Relaxed structures: amorphous Si66Zr22Ba12 oxynitride with 66% N

A learned potential made each cell by melting and quenching, and DFT then relaxed it at 0 K.

A cell of the glass, with its volume free (Ba5N38O20Si27Zr9), relaxed in r2SCAN+rVV10:
99
Lattice="10.8678 0 0 0 10.8678 0 0 0 10.8678" pbc="T T T"
N 5.337 5.393 0
Ba 7.173 3.474 0.127
N 2.231 7.812 0.145
O 3.805 2.123 0.236
N 6.374 0.752 0.251
N 10.491 6.684 0.267
N 2.725 4.559 0.495
N 5.179 7.975 0.611
Si 4.739 0.76 0.652
Si 2.406 2.849 0.67
Si 3.68 8.799 0.721
O 1.096 10.716 0.724
Si 0.899 7.287 1.136
N 8.603 8.677 1.141
Zr 10.671 1.508 1.192
O 9.688 3.442 1.339
Si 5.404 6.437 1.393
N 1.587 2.599 2.102
Si 2.737 5.263 2.124
Si 1.417 9.885 2.108
N 4.754 0.959 2.333
N 6.677 5.88 2.279
O 3.988 6.312 2.326
N 0.359 8.528 2.257
N 3.063 9.401 2.3
N 1.345 6.2 2.422
Si 9.5 8.271 2.55
Si 9.634 3.439 2.98
Si 4.159 10.53 3.159
Ba 7.519 0.12 3.329
N 9.85 1.767 3.27
N 9.38 6.573 3.264
Si 7.798 5.731 3.431
O 8.21 4.075 3.528
N 0.926 10.725 3.464
Si 1.578 3.365 3.633
O 5.395 9.495 3.619
N 2.88 4.463 3.651
Si 0.111 5.927 3.657
N 0.031 4.233 3.813
Ba 5.196 3.033 4.059
N 9.296 9.055 4.075
Si 0.198 1.126 4.253
N 3.804 0.245 4.739
Zr 2.944 6.625 4.71
N 1.495 2.13 4.83
Zr 0.552 9.17 4.824
N 7.35 6.125 5.065
N 0.722 6.779 5.063
O 4.893 7.254 5.138
O 7.151 1.745 5.445
Zr 8.784 7.67 5.511
O 10.475 0.354 5.619
Si 2.788 1.258 5.612
N 2.549 8.607 5.582
Zr 4.762 9.351 5.558
Si 6.201 6.864 6.078
O 3.673 2.449 6.347
O 3.232 5.592 6.342
N 6.984 8.441 6.385
Ba 8.296 3.988 6.575
N 1.955 0.208 6.715
O 9.673 6.115 6.732
O 5.857 10.699 6.722
Si 0.255 6.866 6.836
N 10.552 8.571 6.793
Si 6.692 1.27 6.933
Si 0.382 0.836 7.042
Si 2.527 9.442 7.116
O 10.704 2.317 7.396
N 5.725 6.117 7.512
O 4.062 9.255 7.533
Si 6.947 9.714 7.624
Si 4.094 5.598 7.716
N 7.911 0.302 7.836
N 5.968 2.486 7.794
Si 4.308 2.592 7.93
N 1.081 6.562 8.247
Si 10.792 9.217 8.4
N 10.855 0.037 8.481
N 3.871 4.133 8.634
N 1.727 9.072 8.64
O 3.438 1.424 8.66
Zr 9.279 1.464 8.883
O 8.768 3.369 9.034
N 3.64 6.575 9.111
N 6.644 9.11 9.132
Si 2.143 7.446 9.251
Zr 6.006 7.209 9.535
O 9.688 8.693 9.485
Ba 0.053 4.572 9.617
Zr 2.242 0.294 9.71
Si 3.879 5.056 10.123
O 7.928 6.738 10.074
O 1.27 2.212 10.461
Zr 7.644 10.225 10.629
Si 9.177 7.605 10.702
N 9.199 0.842 10.816
N 3.776 10.334 10.778

A cell of the glass, with its volume free (Ba5N38O20Si27Zr9), relaxed in r2SCAN+rVV10:
99
Lattice="10.8438 0 0 0 10.8438 0 0 0 10.8438" pbc="T T T"
O 9.149 7.11 0.027
N 4.812 8.838 0.046
N 6.241 6.136 0.119
Si 10.31 4.264 0.428
Si 5.777 4.487 0.538
O 10.753 2.61 0.645
N 4.166 4.034 0.8
Zr 3.534 10.391 0.838
Si 5.618 7.593 0.89
N 1.812 0.798 1.276
Si 0.981 8.075 1.27
Zr 8.137 6.334 1.506
N 6.971 8.323 1.651
N 1.672 6.533 1.809
Si 0.92 2.087 1.879
O 2.462 8.811 1.88
N 10.214 5.004 1.984
N 4.486 6.842 1.993
O 10.587 8.687 1.982
Si 3.543 3.524 2.25
N 6.475 4.541 2.227
N 1.799 3.526 2.286
O 4.934 10.058 2.446
O 7.141 0.432 2.465
Si 1.002 5.101 2.541
Si 2.977 7.344 2.602
Si 6.534 9.693 2.585
O 10.74 1.5 3.039
Si 5.234 5.592 2.999
N 4.393 2.234 3.175
Zr 6.699 2.493 3.185
O 8.652 3.213 3.48
N 3.95 4.671 3.603
N 8.353 6.72 3.582
Si 9.764 2.176 4.145
O 6.897 9.105 4.136
N 0.88 5.361 4.201
Zr 9.611 5.142 4.265
N 2.812 7.5 4.257
N 5.641 6.581 4.374
Ba 9.922 9.399 4.383
Ba 3.347 10.502 4.351
Si 7.131 7.428 4.528
Si 4.343 3.282 4.579
O 8.815 1.124 4.903
N 6.013 3.082 5.084
Si 4.181 7.039 5.118
N 10.674 3.021 5.29
O 1.313 10.047 5.67
N 3.104 3.245 5.814
Zr 1.267 6.481 5.779
N 8.285 4.783 5.947
N 10.169 6.711 5.908
Si 1.329 3.049 6.075
O 4.329 8.391 6.133
N 7.443 7.461 6.219
Si 7.042 3.681 6.365
Ba 6.795 10.593 6.389
N 3.629 6.068 6.477
Si 8.718 6.317 6.625
O 1.145 1.559 6.853
N 9.282 10.504 6.942
Zr 9.558 1.704 7.017
Si 3.156 4.502 7.039
Si 1.694 10.826 7.011
O 3.339 0.125 7.147
N 1.413 4.457 7.216
N 7.705 2.437 7.383
Si 3.532 7.612 7.438
N 6.195 4.522 7.65
N 1.91 7.618 7.841
Zr 6.388 6.716 7.896
O 4.803 2.025 8.157
O 10.04 3.441 8.274
N 8.51 6.175 8.36
N 1.015 10.198 8.442
Si 10.02 10.202 8.393
O 3.818 4.294 8.522
Si 4.215 0.533 8.552
N 4.699 7.644 8.597
Si 5.277 3.473 8.706
N 5.606 10.46 8.702
Si 0.658 3.996 8.792
N 10.054 8.527 8.843
Zr 8.151 4.113 8.88
Si 0.93 8.507 8.9
O 1.578 2.711 9.202
N 7.193 8.318 9.189
N 9.869 0.761 9.347
Si 8.729 7.592 9.39
Si 5.587 8.93 9.375
N 3.203 0.373 9.879
Zr 1.099 1.049 10.071
N 6.298 3.444 10.079
N 0.468 4.984 10.113
Ba 2.992 6.016 10.34
Ba 7.537 0.716 10.419
O 1.341 8.296 10.503
O 8.721 4.206 10.84

A cell of the glass, with its volume free (Ba4N38O19Si27Zr9), relaxed in r2SCAN+rVV10:
97
Lattice="10.8509 0 0 0 10.8509 0 0 0 10.8509" pbc="T T T"
Si 5.543 5.425 0.133
N 2.038 5.687 0.448
Si 3.037 7.074 0.393
O 6.059 1.185 0.505
Si 8.104 6.774 0.563
O 7.589 8.352 0.555
N 5.181 3.856 0.714
O 4.563 6.593 0.734
Si 0.425 2.631 0.767
O 0.264 1.034 0.905
N 9.923 3.635 0.871
Si 7.617 1.234 1.014
O 4.644 9.699 1.02
O 6.844 5.852 1.058
Si 3.073 9.778 1.165
N 9.401 6.318 1.484
O 2.573 8.188 1.55
N 10.009 9.018 1.509
N 1.794 3.069 1.634
Si 2.948 1.719 1.67
Si 8.316 9.234 1.777
O 7.565 2.551 1.974
Si 1.978 4.802 1.963
N 7.874 10.791 1.974
Si 9.86 4.82 2.088
N 2.547 0.142 2.283
Zr 0.364 10.386 2.32
Si 4.832 3.852 2.403
O 4.184 2.315 2.642
N 3.491 4.865 2.869
N 0.55 5.204 2.894
N 7.848 8.203 3.152
Zr 9.815 7.494 3.257
Si 7.68 3.259 3.424
N 9.032 4.201 3.432
Zr 6.231 7.03 3.631
Ba 5.614 10.814 3.588
N 6.044 4.027 3.704
O 10.575 0.768 3.916
N 0.106 9.051 4.097
O 1.707 2.456 4.422
N 4.902 8.289 4.401
Zr 3.193 3.725 4.646
Ba 2.331 7.638 4.775
N 7.498 2.27 4.873
Zr 10.588 4.603 4.911
Si 0.554 1.637 5.141
N 9.654 6.405 5.092
Si 10.472 10.289 5.099
Si 6.043 3.079 5.372
N 4.536 2.289 5.51
N 1.721 4.915 5.609
N 6.747 6.976 5.632
N 10.176 2.617 5.787
N 0.996 0.163 5.908
N 9.014 10.807 5.869
Si 8.732 1.688 5.997
Si 5.598 8.358 6.019
O 4.177 5.106 6.137
Si 8.434 6.874 6.159
N 6.418 9.754 6.434
O 8.898 8.357 6.678
N 6.274 3.717 6.948
Si 2.722 5.037 6.949
Si 8.035 9.751 6.882
N 2.077 8.774 7.336
Zr 5.895 5.795 7.365
N 8.051 5.838 7.41
N 4.703 7.673 7.367
Si 1.715 10.41 7.35
N 8.123 1.791 7.644
Zr 4.177 2.172 7.568
O 2.717 3.601 7.844
N 2.938 0.625 8.005
Si 3.111 7.7 8.115
N 2.504 6.107 8.176
Si 7.087 3.039 8.298
O 0.51 10.699 8.511
N 8.266 9.99 8.608
Si 8.883 5.478 8.802
Si 8.462 0.711 8.905
N 10.55 5.554 8.916
N 5.664 2.41 9.084
N 8.274 3.928 9.278
Zr 1.352 4.77 9.449
O 5.693 5.547 9.387
Ba 10.597 8.414 9.548
Ba 5.712 9.388 9.634
Zr 1.733 0.896 9.743
N 0.371 2.729 9.824
O 8.337 6.652 9.828
O 3.229 7.891 9.809
Si 9.44 3.053 10.164
N 8.588 1.508 10.391
Si 5.072 2.305 10.68
N 3.474 1.706 10.846
O 1.987 10.023 10.776

A cell of the glass, with its volume free (Ba5N38O20Si27Zr9), relaxed in r2SCAN+rVV10:
99
Lattice="11.0418 0 0 0 11.0418 0 0 0 11.0418" pbc="T T T"
Si 3.345 4.513 0.065
Ba 8.17 7.583 0.149
N 9.736 10.699 0.128
O 4.611 7.636 0.471
Si 0.34 4.135 0.647
N 4.25 3.124 0.675
Si 1.222 8.522 0.889
N 2.441 1.148 1.025
N 6.236 5.532 0.988
N 0.255 2.538 1.231
N 10.581 8.053 1.2
O 7.253 10.808 1.269
Si 10.251 9.771 1.494
Si 4.877 6.409 1.583
N 0.887 10.143 1.605
Ba 4.429 10.083 1.574
N 3.53 5.223 1.715
N 0.559 5.18 1.973
N 2.228 7.842 2.049
Si 1.502 1.951 2.267
Si 4.131 3.542 2.356
O 6.957 8.655 2.581
Si 7.786 10.103 2.678
Ba 8.035 4.38 2.769
Si 2.051 4.986 2.779
N 2.481 3.283 2.945
N 9.396 10.07 2.88
Zr 0.122 7.018 3.002
N 4.888 7.066 3.115
N 5.363 3.295 3.395
Si 1.272 10.333 3.352
N 0.948 0.958 3.55
O 2.884 10.119 3.599
N 9.317 6.64 3.735
Si 6.076 7.972 3.835
Zr 3.085 8.038 3.911
O 7.209 10.76 4.044
N 1.981 5.986 4.138
N 0.782 8.861 4.415
O 7.661 2.778 4.703
N 5.126 9.157 4.68
Si 6.048 2.668 4.788
Si 8.629 7.518 4.935
Ba 9.628 0.884 4.955
N 6.984 7.339 5.117
Si 6.053 10.497 5.193
N 5.505 1.046 5.288
Ba 2.614 1.846 5.419
N 9.363 8.68 5.949
O 3.589 7.315 5.993
Si 0.062 8.439 5.955
Zr 2.115 5.998 6.247
N 0.131 6.7 6.31
O 0.72 0.6 6.402
N 5.353 3.201 6.384
Zr 5.459 7.998 6.652
N 6.562 10.01 6.782
Si 5.401 1.546 6.919
O 8.691 5.73 7.296
O 5.829 5.831 7.379
N 0.787 9.077 7.447
N 2.591 4.355 7.515
N 4.107 0.684 7.561
Si 10.259 6.112 7.635
Zr 8.393 9.533 7.738
Si 0.524 10.783 7.736
O 6.671 1.406 8.038
Zr 4.615 4.169 7.999
Si 7.301 6.158 8.018
O 7.33 7.764 7.961
O 9.902 10.819 7.992
N 10.929 4.695 8.344
N 1.892 6.623 8.503
N 4.628 8.588 8.52
O 8.565 3.297 8.685
Si 1.559 4.937 8.822
O 10.284 7.351 8.819
Si 0.849 7.984 8.812
Si 3.103 0.793 8.899
Zr 5.532 10.385 8.853
N 1.535 0.218 9.039
Si 7.26 2.461 9.2
Si 10.023 3.608 9.33
O 3.127 2.368 9.504
N 6.021 3.523 9.541
O 10.775 2.225 9.581
O 7.22 5.797 9.603
N 7.428 9.989 9.672
Zr 3.526 7.502 9.785
N 4.304 5.396 9.964
N 4.268 0.31 10.234
N 1.626 8.481 10.272
Si 5.989 4.978 10.447
O 7.756 1.556 10.461
N 1.713 4.512 10.535
O 9.975 4.4 10.815
Si 8.097 11.04 10.845
Zr 0.472 0.86 10.862
Si 3.602 1.732 11.02

A cell of the glass, with its volume free (Ba6N40O20Si28Zr9), relaxed in r2SCAN+rVV10:
103
Lattice="11.2474 0 0 0 11.2474 0 0 0 11.2474" pbc="T T T"
Si 7.909 9.793 0.008
Si 2.725 6.997 0.108
Si 8.161 1.732 0.655
Si 1.592 9.819 0.683
N 2.721 11.172 0.704
N 6.497 2.299 0.795
Si 5.141 5.55 0.884
O 2.508 8.449 0.939
Zr 11.048 2.634 0.955
N 10.904 4.619 1.064
N 2.216 5.719 1.088
N 0.191 10.236 1.512
N 1.793 2.591 1.64
N 7.444 9.312 1.573
N 4.59 4.175 1.702
Si 0.699 5.717 1.844
O 8.677 6.744 1.755
Zr 9.913 8.471 1.82
Si 2.692 1.175 1.88
O 5.564 6.735 1.94
N 9.229 2.008 2.013
Si 5.457 2.737 2.044
O 4.277 1.563 2.25
N 0.177 7.268 2.201
Ba 4.53 9.473 2.208
Zr 2.806 4.049 2.764
Zr 7.179 7.226 2.922
Si 0.5 10.778 3.14
N 2.014 0.35 3.248
Si 7.608 9.89 3.163
O 6.292 3.045 3.44
Si 8.913 1.136 3.479
Ba 9.491 4.535 3.51
N 7.509 0.231 3.559
N 1.239 5.277 3.608
N 8.977 8.924 3.68
N 10.303 0.185 3.884
O 6.404 8.951 3.913
O 7.115 5.547 4.034
Zr 1.385 7.602 4.036
O 3.228 8.061 4.072
N 0.443 9.4 4.156
N 2.815 2.7 4.518
Si 6.175 4.284 4.545
Si 10.097 9.809 4.621
O 8.886 2.244 4.745
Si 2.365 1.102 4.767
N 4.615 4.746 4.864
Si 0.945 5.051 5.347
O 3.466 0.207 5.614
Si 3.553 3.724 5.657
N 10.935 4.032 5.684
O 1.089 0.802 5.776
O 7.05 3.75 5.864
N 0.633 6.725 5.901
Ba 5.962 10.857 5.851
Si 8.153 2.597 6.191
O 2.361 4.747 6.203
N 9.816 10.056 6.227
Ba 4.162 7.156 6.566
Zr 10.458 0.828 6.709
O 7.533 1.224 6.766
O 4.301 2.869 6.902
Zr 2.317 10.982 7.301
N 9.319 2.733 7.434
Si 10.727 3.802 7.361
Si 11.128 6.779 7.409
Si 9.61 9.376 7.748
N 2.445 9.073 7.759
N 5.679 9.079 7.806
O 8.428 8.258 7.862
N 0.705 2.851 8.056
N 0.404 0.087 8.196
Si 5.043 3.536 8.18
N 10.715 5.375 8.185
N 11.014 8.286 8.298
N 4.376 4.967 8.62
Si 6.924 8.181 8.575
N 9.21 10.844 8.578
N 6.626 6.579 8.799
O 6.131 0.322 8.879
Zr 7.907 1.298 8.921
Si 0.968 1.527 9.003
N 6.28 2.911 9.048
Si 1.394 8.629 8.981
N 2.662 1.021 9.123
Si 5.657 10.07 9.194
Ba 1.935 4.513 9.661
Si 5.414 5.861 9.661
O 1.842 7.27 9.923
N 6.878 9.191 10.055
O 4.251 10.162 10.06
N 1.394 9.878 10.23
Zr 10.518 10.869 10.218
Si 2.898 11.042 10.238
Ba 8.968 5.864 10.294
N 0.102 1.496 10.5
N 8.438 2.841 10.565
Si 6.77 3.349 10.635
N 4.301 6.506 10.914
N 6.28 4.963 10.96
O 9.448 9.049 11.048
N 8.389 0.219 11.097

A cell of the glass, with its volume free (Ba5N38O20Si27Zr9), relaxed in r2SCAN+rVV10:
99
Lattice="10.9188 0 0 0 10.9188 0 0 0 10.9188" pbc="T T T"
O 5.827 4.127 0.032
Si 6.278 10.843 0.105
N 8.106 5.705 0.215
Si 9.052 7.186 0.169
Si 0.982 10.862 0.156
O 0.367 1.422 0.299
N 5.467 9.385 0.427
N 5.686 6.986 0.527
N 3.461 2.658 0.748
Si 8.906 10.004 0.717
N 8.496 2.889 0.846
Si 2.59 4.211 0.76
N 10.605 6.887 0.762
N 0.88 4.165 0.931
N 8.197 8.398 1.133
Ba 2.488 7.651 1.166
Zr 6.275 2.761 1.427
Si 6.46 8.36 1.425
Si 8.374 4.514 1.452
O 1.723 10.234 1.463
N 6.484 0.691 1.587
Zr 10.448 2.698 1.626
Si 0.084 5.507 1.626
O 7.056 4.362 2.435
N 9.714 4.759 2.425
N 8.93 10.712 2.447
Si 3.531 2.761 2.523
N 3.11 4.474 2.507
O 1.079 6.13 2.862
Si 7.196 10.783 2.858
N 6.314 9.219 3.013
N 2.336 1.738 3.148
N 5.052 2.466 3.192
O 3.514 8.918 3.232
Zr 2.211 10.546 3.39
N 10.631 1.988 3.642
Ba 9.762 7.638 3.65
Si 2.187 5.24 3.745
Si 10.004 0.371 3.828
Si 4.879 9.265 4.052
N 0.355 10.172 4.074
Si 1.309 2.364 4.349
N 6.922 0.672 4.356
O 7.59 6.735 4.42
Si 5.366 1.443 4.49
Ba 8.38 3.688 4.647
N 4.29 0.008 4.677
N 1.384 4.057 4.702
N 2.717 6.438 4.89
N 5.222 8.017 5.237
N 9.35 0.366 5.426
Si 6.966 7.746 5.457
O 10.037 5.246 5.691
N 2.052 1.694 5.813
Si 7.736 10.901 5.76
Si 4 7.021 5.912
O 0.265 7.95 5.925
N 5.371 2.253 6.002
N 7.678 9.199 5.964
Si 3.195 0.349 6.076
Si 0.512 4.574 6.111
Si 1.585 7.051 6.203
N 2.135 9.994 6.243
Zr 0.105 10.049 6.283
O 0.139 3.21 6.996
O 7.246 6.98 6.985
N 2.917 7.733 7.029
N 4.753 5.92 7.117
O 7.636 3.839 7.231
Zr 5.752 3.921 7.232
N 1.28 5.659 7.199
N 7.033 0.401 7.341
Si 1.279 2.047 7.324
Si 5.509 1.189 7.414
N 4.039 0.315 7.596
O 0.437 0.758 7.787
Si 5.979 6.781 7.994
O 9.63 9.882 8.035
Ba 9.367 5.55 8.193
Zr 7.64 9.274 8.164
Zr 2.754 9.481 8.269
O 5.269 2.497 8.517
O 2.293 2.616 8.458
Zr 2.868 6.132 8.672
O 0.876 8.744 8.685
N 5.922 8.255 8.789
Ba 9.082 1.636 8.966
O 6.378 5.616 9.068
Si 10.317 9.02 9.294
N 9.089 7.857 9.468
N 3.461 7.969 9.662
Zr 3.535 1.732 9.791
O 2.225 0.013 9.956
O 5.253 0.776 10.14
Si 5.032 8.168 10.247
N 7.841 10.574 10.349
N 2.974 5.216 10.389
Si 6.428 5.595 10.754
N 10.471 9.904 10.778
